Relaxed structures from a DFT study of Ti substituting for Si at the coherent interface of C54 TiSi2(001) with O-terminated α-quartz SiO2(0001)

They can include metastable forms and reference structures, such as a clean host or a free molecule. Learned potentials proposed many of the starting structures, and made any amorphous part.

A periodic cell (O36Si52Ti20), relaxed in r2SCAN with the first 18 atoms held:
108
Lattice="7.1153 4.1324 0 -7.1577 4.1324 0 -1.769 0.4366 24.2586" pbc="T T T"
Si -3.811 5.605 0.044
Si -1.422 1.471 0.061
Si 0.935 5.606 0.055
Si -5.928 4.084 0.247
Si -1.172 4.086 0.249
Si 3.59 4.079 0.243
Si -2.284 0.858 21.632
Si -4.676 4.954 21.62
Si 0.068 4.98 21.626
O -5.15 3.595 22.317
O -0.385 3.609 22.315
O -2.787 7.751 22.315
O -2.396 1.996 22.814
O -4.781 6.104 22.794
O -0.05 6.122 22.802
Ti -5.499 3.092 24.097
Ti -0.74 3.095 24.093
Ti -3.137 7.232 24.092
Ti -0.188 0.641 2.197
Si 2.181 2.031 2.247
Ti -2.588 4.773 2.199
Ti 2.17 4.771 2.19
Si -2.578 2.038 2.253
Si -4.961 3.346 2.274
Si -0.205 3.346 2.277
Si 4.553 3.344 2.276
Si -0.22 6.17 2.254
Si -0.143 2.012 4.395
Si -2.604 3.369 4.373
Si 2.157 3.366 4.367
Ti -4.955 4.761 4.39
Ti -0.194 4.758 4.395
Ti 4.562 4.76 4.392
Si -2.547 6.138 4.392
Si 2.212 6.143 4.381
Si -0.247 7.502 4.368
Si 0.967 1.272 6.521
Ti -1.39 2.659 6.53
Ti 3.369 2.668 6.527
Si 1.028 4.048 6.516
Si -3.739 4.071 6.507
Si 5.773 4.073 6.519
Si -1.428 5.393 6.516
Si 3.324 5.395 6.508
Ti 0.969 6.792 6.512
Ti -3.732 2.662 8.606
Si 0.991 5.375 8.635
Ti -1.374 6.767 8.614
Si -1.361 1.248 8.678
Ti 1.002 2.652 8.681
Si -6.128 4.042 8.653
Si -1.348 4.054 8.69
Si 3.392 4.064 8.665
Si -3.826 5.396 8.677
Si -2.597 1.926 10.74
Si -4.993 3.27 10.687
Si -0.106 5.988 10.703
Si -2.595 7.418 10.686
Si -0.207 3.386 10.834
Ti -2.647 4.653 10.845
Si -4.927 6.056 10.832
Ti -7.316 4.649 10.926
Ti 2.249 4.701 10.957
Si -1.591 2.938 12.691
Ti -5.141 4.391 12.832
Ti 4.589 4.511 12.77
O 2.587 4.745 12.943
O -2.464 4.439 13.058
O -7.176 4.649 13.058
O -2.613 7.005 13.805
O -5.03 2.935 14.013
O -0.594 2.87 14.061
Si -2.248 5.561 14.318
Si 0.013 1.425 14.433
Si 2.466 5.562 14.353
O -5.552 5.588 14.809
O -0.749 5.533 14.881
O 4.014 5.458 14.913
O 1.605 4.831 15.507
O -3.184 4.965 15.512
O -0.737 0.708 15.661
Si 0.128 5.035 16.136
Si -4.658 5.103 16.131
Si 4.871 5.019 16.231
O -5.186 3.731 16.767
O -0.399 3.665 16.795
O 4.353 3.646 16.853
O 0.113 6.125 17.324
O -4.76 6.187 17.312
O -2.309 2.014 17.369
Si 3.356 3.141 18.025
Si -6.108 3.16 17.977
Si -1.349 3.151 18.001
O -7.099 4.275 18.587
O -2.317 4.3 18.572
O 2.41 4.305 18.595
O -5.169 2.631 19.18
O -0.429 2.599 19.205
O -2.908 6.708 19.238
Si -7.052 5.336 19.816
Si -2.304 5.332 19.822
Si 2.461 5.373 19.817
O -5.542 5.475 20.349
O -3.149 1.379 20.361
O -0.801 5.504 20.358
O -3.17 4.804 21.069
O -7.937 4.858 21.07
O 1.574 4.88 21.064

A periodic cell (O36Si52Ti20), relaxed in r2SCAN with the first 18 atoms held:
108
Lattice="7.1153 4.1324 0 -7.1577 4.1324 0 -1.769 0.4366 24.2586" pbc="T T T"
Si -3.811 5.605 0.044
Si -1.422 1.471 0.061
Si 0.935 5.606 0.055
Si -5.928 4.084 0.247
Si -1.172 4.086 0.249
Si 3.59 4.079 0.243
Si -2.284 0.858 21.632
Si -4.676 4.954 21.62
Si 0.068 4.98 21.626
O -5.15 3.595 22.317
O -0.385 3.609 22.315
O -2.787 7.751 22.315
O -2.396 1.996 22.814
O -4.781 6.104 22.794
O -0.05 6.122 22.802
Ti -5.499 3.092 24.097
Ti -0.74 3.095 24.093
Ti -3.137 7.232 24.092
Ti -0.187 0.64 2.194
Si 2.183 2.036 2.247
Ti -2.59 4.774 2.196
Ti 2.17 4.772 2.195
Si -2.578 2.038 2.255
Si -4.962 3.345 2.276
Si -0.203 3.346 2.275
Si 4.552 3.347 2.277
Si -0.222 6.166 2.251
Si -0.147 2.012 4.383
Si -2.606 3.371 4.368
Si 2.152 3.369 4.37
Ti -4.955 4.762 4.391
Ti -0.199 4.761 4.391
Ti 4.562 4.758 4.395
Si -2.545 6.145 4.395
Si 2.208 6.138 4.39
Si -0.244 7.501 4.369
Si 0.964 1.263 6.507
Ti -1.391 2.661 6.512
Ti 3.365 2.661 6.53
Si 5.782 4.048 6.517
Si -3.745 4.075 6.518
Si 1.018 4.072 6.505
Si -1.435 5.407 6.522
Si 3.327 5.394 6.514
Ti 0.967 6.801 6.527
Si -1.369 1.244 8.636
Ti -3.733 2.637 8.611
Ti 1.022 2.663 8.603
Si -1.372 4.044 8.654
Si -6.125 4.065 8.664
Si 3.406 4.057 8.688
Si -3.763 5.383 8.679
Si 0.93 5.396 8.676
Ti -1.4 6.786 8.683
Si -2.467 1.861 10.705
Si 2.157 1.933 10.738
Si -4.952 3.29 10.685
Si -0.233 3.272 10.687
Si 4.545 3.393 10.831
Ti 2.111 4.659 10.848
Si -0.165 6.055 10.83
Ti -2.559 4.649 10.927
Ti -7.267 4.702 10.957
Si 3.171 2.938 12.695
Ti -0.386 4.391 12.834
Ti -4.924 4.519 12.77
O -6.931 4.742 12.942
O 2.3 4.442 13.056
O -2.417 4.655 13.061
O -4.964 2.877 13.803
O -0.272 2.933 14.009
O -2.985 7.011 14.063
Si 2.517 5.566 14.315
Si 0.106 1.427 14.352
Si -2.385 5.563 14.436
O -0.79 5.586 14.809
O -5.502 5.456 14.908
O 4.013 5.537 14.884
O -0.751 0.696 15.508
O 1.58 4.966 15.508
O -3.137 4.85 15.666
Si -2.228 0.903 16.139
Si 0.108 5.102 16.129
Si -4.647 5.027 16.23
O -0.416 3.726 16.762
O 4.354 3.67 16.803
O -5.162 3.654 16.855
O -2.238 1.994 17.326
O 0.007 6.183 17.312
O -4.722 6.16 17.364
Si -6.158 3.144 18.024
Si -1.337 3.159 17.974
Si 3.399 3.156 18.006
O -7.115 4.301 18.592
O -2.325 4.28 18.575
O 2.437 4.306 18.585
O -5.26 2.587 19.237
O -0.399 2.632 19.178
O -2.848 6.726 19.211
Si -2.296 5.333 19.81
Si 2.452 5.344 19.832
Si -7.05 5.369 19.814
O -3.159 1.383 20.368
O -5.541 5.482 20.351
O -0.791 5.497 20.35
O -3.172 4.821 21.058
O 1.577 4.833 21.079
O -7.938 4.888 21.066

A periodic cell (O36Si52Ti20), relaxed in r2SCAN with the first 18 atoms held:
108
Lattice="7.1153 4.1324 0 -7.1577 4.1324 0 -1.769 0.4366 24.2586" pbc="T T T"
Si -3.811 5.605 0.044
Si -1.422 1.471 0.061
Si 0.935 5.606 0.055
Si -5.928 4.084 0.247
Si -1.172 4.086 0.249
Si 3.59 4.079 0.243
Si -2.284 0.858 21.632
Si -4.676 4.954 21.62
Si 0.068 4.98 21.626
O -5.15 3.595 22.317
O -0.385 3.609 22.315
O -2.787 7.751 22.315
O -2.396 1.996 22.814
O -4.781 6.104 22.794
O -0.05 6.122 22.802
Ti -5.499 3.092 24.097
Ti -0.74 3.095 24.093
Ti -3.137 7.232 24.092
Ti -0.179 0.668 2.188
Si -2.576 2.066 2.24
Si 2.189 2.065 2.24
Ti -2.582 4.805 2.193
Ti 2.179 4.798 2.188
Si -0.216 6.198 2.247
Si -4.952 3.371 2.271
Si -0.191 3.375 2.273
Si 4.563 3.369 2.272
Si -2.611 3.406 4.347
Si -0.143 2.048 4.374
Si 2.155 3.401 4.364
Ti -4.967 4.797 4.374
Ti -0.205 4.797 4.383
Ti 4.56 4.795 4.374
Si -2.558 6.182 4.397
Si 2.204 6.173 4.375
Si -0.262 7.538 4.357
Si 0.966 1.321 6.508
Ti -1.396 2.714 6.485
Si -3.744 4.13 6.475
Si 1.017 4.113 6.5
Si 5.777 4.148 6.521
Si 3.33 5.429 6.491
Si -1.424 5.452 6.511
Ti 0.964 6.856 6.501
Ti 3.367 2.738 6.552
Ti -3.774 2.71 8.536
Ti 1.017 2.724 8.629
Si -3.815 5.415 8.638
Si 0.907 5.443 8.619
Ti -1.444 6.851 8.625
Si -1.375 1.366 8.659
Si -6.15 4.086 8.669
Si -1.437 4.051 8.651
Si 3.387 4.168 8.769
Si -4.95 3.187 10.678
Si -0.438 3.216 10.688
Si -0.232 6.063 10.688
Ti -2.714 1.733 10.848
Ti -2.645 4.73 10.836
Si -4.984 6.028 10.754
Ti 1.924 4.583 10.942
Si -2.543 7.413 10.888
Ti -7.236 4.644 11.005
Si 3.151 2.851 12.704
Si -1.812 2.882 12.783
Ti -4.916 4.402 12.792
O -6.888 4.649 12.996
O 2.379 4.376 13.051
O -2.527 4.416 13.208
O -4.999 2.804 13.863
O -0.694 2.722 14.002
O -2.948 6.886 14.003
Si 2.458 5.465 14.336
Si 0.013 1.307 14.395
Si -2.363 5.469 14.503
O 3.951 5.469 14.95
O -5.627 5.577 14.987
O -0.853 5.586 14.983
O -0.815 0.542 15.545
O 1.534 4.838 15.515
O -3.253 4.826 15.684
Si 4.833 4.936 16.187
Si 0.082 5.015 16.18
Si -4.748 5.029 16.259
O -5.287 3.632 16.811
O -0.451 3.612 16.76
O 4.274 3.571 16.818
O -2.26 1.892 17.377
O 0.048 6.03 17.431
O -4.794 6.091 17.46
Si -1.363 3.081 17.992
Si 0.939 7.218 18.048
Si 3.345 3.094 18.055
O -7.148 4.222 18.64
O -2.334 4.221 18.59
O 2.416 4.271 18.626
O -5.199 2.597 19.231
O -0.411 2.577 19.193
O -2.864 6.679 19.233
Si -7.054 5.322 19.83
Si -2.297 5.287 19.815
Si 2.462 5.342 19.842
O -5.539 5.464 20.347
O -0.791 5.472 20.344
O -3.142 1.371 20.359
O -3.168 4.797 21.075
O -7.926 4.873 21.103
O 1.586 4.857 21.099

A periodic cell (O36Si52Ti20), relaxed in r2SCAN with the first 18 atoms held:
108
Lattice="7.1153 4.1324 0 -7.1577 4.1324 0 -1.769 0.4366 24.2586" pbc="T T T"
Si -3.811 5.605 0.044
Si -1.422 1.471 0.061
Si 0.935 5.606 0.055
Si -5.928 4.084 0.247
Si -1.172 4.086 0.249
Si 3.59 4.079 0.243
Si -2.284 0.858 21.632
Si -4.676 4.954 21.62
Si 0.068 4.98 21.626
O -5.15 3.595 22.317
O -0.385 3.609 22.315
O -2.787 7.751 22.315
O -2.396 1.996 22.814
O -4.781 6.104 22.794
O -0.05 6.122 22.802
Ti -5.499 3.092 24.097
Ti -0.74 3.095 24.093
Ti -3.137 7.232 24.092
Ti -0.163 0.679 2.201
Si 2.207 2.073 2.248
Ti -2.565 4.81 2.198
Ti 2.194 4.81 2.197
Si -2.555 2.073 2.255
Si -4.939 3.387 2.281
Si -0.18 3.385 2.284
Si 4.575 3.383 2.28
Si -0.198 6.202 2.253
Si -0.108 2.058 4.396
Si -2.562 3.412 4.374
Si 2.191 3.415 4.372
Ti -4.919 4.81 4.398
Ti -0.156 4.806 4.406
Ti 4.607 4.798 4.398
Si -2.499 6.184 4.393
Si 2.259 6.183 4.388
Si -0.212 7.55 4.379
Si 1.028 1.365 6.545
Ti -1.337 2.732 6.53
Ti 3.433 2.736 6.514
Si 1.076 4.128 6.537
Si 5.846 4.121 6.543
Si -3.684 4.153 6.512
Si -1.367 5.485 6.546
Si 3.382 5.45 6.525
Ti 1.034 6.876 6.509
Ti -3.622 2.72 8.616
Si -6.06 4.128 8.64
Si -1.39 4.117 8.649
Si -3.703 5.509 8.635
Si 1.162 5.501 8.612
Si -1.269 1.357 8.688
Ti 1.059 2.786 8.702
Si 3.557 4.092 8.678
Ti -1.267 6.824 8.729
Si -4.979 3.232 10.625
Si -0.137 4.482 10.633
Ti -0.025 0.697 10.831
Si -2.452 1.888 10.778
Si 2.187 1.951 10.758
Ti 2.35 4.726 10.809
Ti -2.71 4.752 10.801
Si -2.348 7.528 10.872
Ti 0.222 6.641 12.094
Si -1.377 3.22 12.36
Si 3.304 2.875 12.587
Ti -4.921 4.503 12.703
O -7.029 4.483 12.928
O 2.503 4.328 13.013
O -2.618 4.277 13.15
O 1.68 6.723 13.639
O -0.625 2.702 13.75
O -2.933 6.792 13.98
Si -0.06 1.27 14.263
Si 2.358 5.401 14.255
Si -2.424 5.333 14.436
O -5.674 5.467 14.84
O -0.891 5.45 14.878
O 3.811 5.649 14.921
O -0.944 0.632 15.438
O 1.486 4.724 15.45
O -3.32 4.735 15.631
Si 0.041 4.932 16.119
Si 4.711 5.009 16.108
Si -4.82 4.993 16.175
O -0.51 3.543 16.706
O -5.387 3.612 16.733
O 4.169 3.616 16.701
O 0.007 5.979 17.345
O -4.842 6.085 17.346
O -2.337 1.88 17.365
Si -1.393 3.034 17.976
Si 3.313 3.072 17.968
Si 0.896 7.16 17.997
O -7.173 4.15 18.637
O -2.331 4.183 18.591
O 2.391 4.209 18.62
O -0.41 2.515 19.138
O -2.853 6.638 19.101
O 1.917 6.668 19.139
Si -7.057 5.272 19.811
Si -2.295 5.283 19.784
Si 2.461 5.306 19.814
O -3.147 1.347 20.343
O -5.544 5.427 20.327
O -0.794 5.472 20.333
O -3.173 4.83 21.052
O -7.931 4.864 21.092
O 1.579 4.861 21.079

A periodic cell (O36Si53Ti19), relaxed in r2SCAN with the first 18 atoms held:
108
Lattice="7.1153 4.1324 0 -7.1577 4.1324 0 -1.769 0.4366 24.2586" pbc="T T T"
Si -3.811 5.605 0.044
Si -1.422 1.471 0.061
Si 0.935 5.606 0.055
Si -5.928 4.084 0.247
Si -1.172 4.086 0.249
Si 3.59 4.079 0.243
Si -2.284 0.858 21.632
Si -4.676 4.954 21.62
Si 0.068 4.98 21.626
O -5.15 3.595 22.317
O -0.385 3.609 22.315
O -2.787 7.751 22.315
O -2.396 1.996 22.814
O -4.781 6.104 22.794
O -0.05 6.122 22.802
Ti -5.499 3.092 24.097
Ti -0.74 3.095 24.093
Ti -3.137 7.232 24.092
Ti -0.185 0.637 2.198
Si 2.186 2.034 2.247
Ti -2.589 4.769 2.193
Ti 2.171 4.769 2.193
Si -2.576 2.03 2.255
Si -4.96 3.345 2.276
Si -0.204 3.342 2.28
Si 4.553 3.343 2.276
Si -0.219 6.162 2.255
Si -0.129 2.006 4.395
Si -2.591 3.363 4.367
Si 2.158 3.366 4.365
Ti 4.582 4.749 4.398
Ti -4.947 4.761 4.394
Ti -0.185 4.757 4.404
Si -2.53 6.134 4.388
Si 2.226 6.134 4.384
Si -0.24 7.496 4.38
Si 0.978 1.264 6.547
Ti -1.38 2.637 6.518
Ti 3.383 2.664 6.505
Si -3.724 4.08 6.501
Si 1.029 4.051 6.529
Si -1.414 5.406 6.542
Si 3.337 5.382 6.505
Ti 0.994 6.801 6.518
Si 5.804 4.035 6.553
Ti -3.652 2.637 8.599
Si -1.423 4.011 8.614
Si -3.779 5.434 8.607
Si 1.113 5.425 8.625
Si -1.313 1.26 8.716
Ti 0.979 2.7 8.676
Si -6.132 4.016 8.687
Si 3.475 4.029 8.654
Ti -1.334 6.731 8.733
Si -4.851 3.244 10.634
Si -0.183 4.51 10.555
Si 2.131 1.928 10.71
Si -2.458 1.853 10.809
Si 4.626 3.347 10.778
Ti -2.742 4.721 10.754
Ti 2.307 4.693 10.813
Ti -7.236 4.632 10.952
Si 0.667 6.435 11.98
Si -1.417 3.309 12.372
Si 3.244 2.851 12.604
Ti -4.921 4.58 12.701
O -6.915 4.844 12.94
O 2.471 4.32 13.022
O -2.606 4.389 13.126
O 1.651 6.709 13.554
O -0.627 2.93 13.78
O -2.877 6.896 13.934
Si -0.028 1.508 14.308
Si 2.337 5.399 14.251
Si -2.402 5.442 14.428
O -3.344 1.584 14.913
O -0.912 5.538 14.973
O -5.687 5.673 14.964
O -0.958 0.79 15.404
O 1.469 4.769 15.459
O -3.347 4.812 15.575
Si 4.702 5.093 16.094
Si 0.036 4.982 16.161
Si -4.806 5.079 16.211
O -0.485 3.578 16.742
O -5.376 3.678 16.731
O 4.196 3.684 16.696
O -2.365 1.956 17.36
O 0.05 6.014 17.395
O -4.766 6.112 17.43
Si -1.403 3.085 17.992
Si 3.366 3.144 17.988
Si 0.926 7.221 18.008
O -7.159 4.21 18.625
O -2.332 4.26 18.575
O 2.419 4.28 18.608
O -2.803 6.727 19.135
O -5.178 2.605 19.164
O -0.448 2.552 19.173
Si -7.064 5.308 19.821
Si -2.29 5.338 19.788
Si 2.465 5.357 19.82
O -5.553 5.457 20.343
O -0.79 5.489 20.343
O -3.144 1.379 20.356
O -3.177 4.853 21.038
O -7.933 4.859 21.093
O 1.578 4.877 21.07

A periodic cell (O36Si52Ti20), relaxed in r2SCAN with the first 18 atoms held:
108
Lattice="7.1153 4.1324 0 -7.1577 4.1324 0 -1.769 0.4366 24.2586" pbc="T T T"
Si -3.811 5.605 0.044
Si -1.422 1.471 0.061
Si 0.935 5.606 0.055
Si -5.928 4.084 0.247
Si -1.172 4.086 0.249
Si 3.59 4.079 0.243
Si -2.284 0.858 21.632
Si -4.676 4.954 21.62
Si 0.068 4.98 21.626
O -5.15 3.595 22.317
O -0.385 3.609 22.315
O -2.787 7.751 22.315
O -2.396 1.996 22.814
O -4.781 6.104 22.794
O -0.05 6.122 22.802
Ti -5.499 3.092 24.097
Ti -0.74 3.095 24.093
Ti -3.137 7.232 24.092
Ti -0.187 0.637 2.197
Si 2.184 2.027 2.244
Ti -2.585 4.768 2.198
Ti 2.172 4.769 2.19
Si -2.574 2.035 2.257
Si -4.96 3.341 2.277
Si -0.201 3.338 2.273
Si 4.556 3.344 2.274
Si -0.216 6.168 2.25
Si -0.134 2.01 4.393
Si -2.581 3.362 4.38
Si 2.157 3.362 4.362
Ti -4.942 4.758 4.391
Ti -0.174 4.753 4.382
Ti 4.573 4.755 4.397
Si -2.53 6.129 4.382
Si 2.234 6.131 4.387
Si -0.236 7.5 4.371
Si 0.983 1.269 6.525
Ti 3.387 2.665 6.494
Si -3.737 4.051 6.51
Si 1.046 4.052 6.516
Si 5.791 4.071 6.525
Si -1.404 5.387 6.494
Si 3.327 5.366 6.545
Ti 0.992 6.788 6.508
Ti -1.378 2.628 6.551
Ti -3.674 2.645 8.64
Si -6.114 4.046 8.645
Si -1.323 4.058 8.637
Si -3.694 5.424 8.594
Ti -1.349 6.763 8.598
Ti 1.006 2.654 8.671
Si 3.486 3.972 8.721
Si 0.97 5.408 8.653
Si -1.379 1.189 8.802
Si -5.003 3.227 10.661
Ti -2.651 4.58 10.727
Si -4.738 6.121 10.688
Si -0.172 3.527 10.769
Ti 2.157 4.688 10.832
Si -0.171 6.103 10.794
Si -2.68 1.767 10.943
Ti -7.103 4.82 10.957
Ti -2.407 7.456 11.052
Si -1.564 3.024 12.516
Si 2.762 2.915 12.82
Ti -4.915 4.429 12.757
O -2.568 4.402 13.027
O -6.855 4.763 12.995
O 2.165 4.453 13.145
O -2.772 6.967 13.403
O -5.04 2.889 13.86
O -0.923 2.676 13.986
Si -2.416 5.563 14.22
Si -0.095 1.34 14.401
Si 2.347 5.553 14.382
O -0.965 5.633 14.871
O 3.845 5.46 14.953
O 1.26 1.685 15.207
O -0.944 0.456 15.447
O -3.452 5.11 15.372
O 1.418 4.973 15.567
Si -0.069 5.124 16.138
Si 4.763 4.936 16.162
Si -4.836 5.139 16.221
O -5.269 3.676 16.731
O -0.582 3.72 16.724
O 4.204 3.574 16.795
O -2.263 1.892 17.35
O -0.078 6.172 17.359
O -4.738 6.038 17.541
Si -6.181 3.137 17.974
Si -1.404 3.106 17.978
Si 3.354 3.094 18.085
O -2.385 4.225 18.598
O -7.107 4.294 18.592
O 2.406 4.255 18.648
O -5.22 2.582 19.145
O -0.412 2.615 19.154
O -2.816 6.715 19.246
Si -2.298 5.297 19.817
Si -7.049 5.363 19.807
Si 2.452 5.361 19.829
O -0.787 5.453 20.335
O -3.156 1.393 20.366
O -5.544 5.489 20.358
O -3.169 4.811 21.077
O -7.939 4.888 21.061
O 1.585 4.891 21.096

A periodic cell (O36Si52Ti20), relaxed in r2SCAN with the first 18 atoms held:
108
Lattice="7.1153 4.1324 0 -7.1577 4.1324 0 -1.769 0.4366 24.2586" pbc="T T T"
Si -3.811 5.605 0.044
Si -1.422 1.471 0.061
Si 0.935 5.606 0.055
Si -5.928 4.084 0.247
Si -1.172 4.086 0.249
Si 3.59 4.079 0.243
Si -2.284 0.858 21.632
Si -4.676 4.954 21.62
Si 0.068 4.98 21.626
O -5.15 3.595 22.317
O -0.385 3.609 22.315
O -2.787 7.751 22.315
O -2.396 1.996 22.814
O -4.781 6.104 22.794
O -0.05 6.122 22.802
Ti -5.499 3.092 24.097
Ti -0.74 3.095 24.093
Ti -3.137 7.232 24.092
Ti -0.178 0.658 2.191
Si -2.575 2.056 2.244
Si 2.191 2.059 2.235
Ti -2.581 4.796 2.188
Ti 2.177 4.795 2.187
Si -0.216 6.193 2.242
Si -4.951 3.363 2.268
Si -0.189 3.366 2.264
Si 4.564 3.366 2.274
Si -0.142 2.039 4.356
Si -2.61 3.398 4.356
Si 2.16 3.398 4.351
Ti -4.944 4.789 4.367
Ti -0.204 4.791 4.369
Ti 4.567 4.788 4.383
Si -2.54 6.172 4.384
Si 2.21 6.174 4.379
Si -0.24 7.524 4.371
Si 0.98 1.314 6.456
Ti -1.374 2.698 6.475
Ti 3.372 2.718 6.515
Si -3.736 4.121 6.505
Si 1.017 4.139 6.47
Si 5.785 4.097 6.509
Si -1.413 5.423 6.524
Si 3.332 5.449 6.502
Ti 0.98 6.83 6.539
Ti 1.036 2.723 8.516
Ti -3.75 2.7 8.618
Si -1.421 4.045 8.615
Si -6.16 4.158 8.614
Si -1.325 1.341 8.652
Si 3.479 4.143 8.667
Si 0.992 5.411 8.716
Si -3.799 5.492 8.66
Ti -1.378 6.809 8.661
Si -4.978 3.52 10.604
Si 2.068 2.089 10.744
Si -2.269 2.168 10.741
Ti -0.011 3.813 10.71
Si 4.638 3.457 10.769
Ti -2.679 4.841 10.838
Ti 2.466 5.004 10.945
Si -0.082 6.294 10.898
Ti -0.096 0.641 10.973
Si 3.223 2.98 12.658
Si -1.236 3.435 12.708
Ti -4.985 4.525 12.796
O 2.553 4.542 13.01
O -6.988 4.72 12.991
O -2.547 4.487 13.199
O -4.988 2.897 13.827
O -2.91 6.973 13.977
O -0.89 2.683 14.131
Si 2.479 5.571 14.339
Si -0.085 1.305 14.421
Si -2.407 5.534 14.5
O -5.706 5.604 14.977
O -0.897 5.59 14.99
O 3.92 5.558 15.039
O 1.49 4.878 15.428
O -0.859 0.495 15.574
O -3.318 4.914 15.668
Si 0.07 5.032 16.166
Si 4.805 4.95 16.228
Si -4.811 5.072 16.248
O -0.432 3.626 16.769
O 4.221 3.582 16.827
O -5.304 3.656 16.797
O -2.23 1.885 17.431
O 0.056 6.044 17.419
O -4.858 6.117 17.465
Si -1.34 3.096 18.008
Si 0.936 7.236 18.043
Si 3.304 3.098 18.067
O -7.152 4.235 18.64
O -2.321 4.237 18.586
O 2.391 4.287 18.636
O -5.195 2.615 19.223
O -0.389 2.602 19.213
O -2.895 6.677 19.234
Si -7.052 5.332 19.834
Si -2.301 5.295 19.817
Si 2.459 5.361 19.845
O -5.536 5.464 20.346
O -0.795 5.485 20.348
O -3.143 1.376 20.36
O -3.167 4.794 21.076
O -7.927 4.875 21.101
O 1.587 4.874 21.102

A periodic cell (O36Si52Ti20), relaxed in r2SCAN with the first 18 atoms held:
108
Lattice="7.1153 4.1324 0 -7.1577 4.1324 0 -1.769 0.4366 24.2586" pbc="T T T"
Si -3.811 5.605 0.044
Si -1.422 1.471 0.061
Si 0.935 5.606 0.055
Si -5.928 4.084 0.247
Si -1.172 4.086 0.249
Si 3.59 4.079 0.243
Si -2.284 0.858 21.632
Si -4.676 4.954 21.62
Si 0.068 4.98 21.626
O -5.15 3.595 22.317
O -0.385 3.609 22.315
O -2.787 7.751 22.315
O -2.396 1.996 22.814
O -4.781 6.104 22.794
O -0.05 6.122 22.802
Ti -5.499 3.092 24.097
Ti -0.74 3.095 24.093
Ti -3.137 7.232 24.092
Ti -0.194 0.643 2.197
Si 2.175 2.036 2.249
Ti -2.595 4.777 2.197
Ti 2.165 4.775 2.192
Si -2.584 2.042 2.255
Si -4.968 3.35 2.277
Si -0.21 3.348 2.281
Si 4.547 3.348 2.278
Si -0.226 6.171 2.252
Si -0.168 2.017 4.394
Si -2.627 3.375 4.375
Si 2.137 3.374 4.365
Ti -4.976 4.767 4.395
Ti -0.222 4.77 4.395
Ti 4.541 4.767 4.394
Si -2.565 6.15 4.399
Si 2.192 6.146 4.386
Si -0.277 7.509 4.372
Si 0.94 1.268 6.519
Ti -1.415 2.671 6.531
Ti 3.339 2.676 6.53
Si -3.762 4.088 6.526
Si 0.994 4.064 6.499
Si 5.755 4.073 6.533
Si -1.462 5.414 6.53
Si 3.297 5.413 6.51
Ti 0.945 6.813 6.514
Ti -3.776 2.656 8.63
Ti 0.922 2.676 8.628
Si 0.917 5.393 8.618
Si -1.436 1.272 8.698
Si -6.183 4.057 8.673
Si -1.406 4.055 8.695
Si 3.348 4.076 8.672
Si -3.829 5.412 8.667
Ti -1.448 6.8 8.686
Si 2.074 1.994 10.732
Si -4.999 3.316 10.679
Si -0.123 5.98 10.703
Si -2.601 1.933 10.844
Si -0.378 3.292 10.802
Si 4.496 3.439 10.78
Ti -2.654 4.707 10.888
Ti 2.098 4.707 10.858
Ti -7.293 4.714 10.974
Si 3.199 2.908 12.662
Ti -4.885 4.635 12.72
O 2.379 4.4 13.03
O -6.893 4.573 12.994
Ti -2.325 2.774 13.147
O -2.621 4.675 13.097
O -4.43 2.827 13.653
O -2.889 7.053 13.997
O -0.69 2.622 14.082
Si 2.577 5.475 14.261
Si 0.066 1.249 14.389
Si -2.327 5.616 14.436
O 4.131 5.434 14.808
O -5.533 5.481 14.912
O -0.789 5.622 14.87
O 1.62 5.071 15.48
O -7.852 4.583 15.583
O -3.142 4.916 15.654
Si 0.128 5.126 16.114
Si 4.953 4.943 16.152
Si -4.649 5.052 16.225
O -0.332 3.72 16.742
O -5.148 3.657 16.822
O 4.281 3.655 16.809
O -2.171 1.989 17.245
O 0.059 6.157 17.345
O -4.767 6.153 17.384
Si -1.287 3.157 17.933
Si -6.123 3.149 18.019
Si 3.357 3.139 18.037
O -2.291 4.267 18.535
O -7.095 4.293 18.588
O 2.415 4.302 18.611
O -5.208 2.613 19.229
O -0.389 2.618 19.158
O -2.857 6.699 19.205
Si -2.291 5.303 19.792
Si -7.045 5.362 19.812
Si 2.458 5.36 19.842
O -0.792 5.481 20.342
O -3.147 1.378 20.358
O -5.539 5.491 20.352
O -3.18 4.793 21.031
O -7.938 4.885 21.058
O 1.581 4.858 21.087
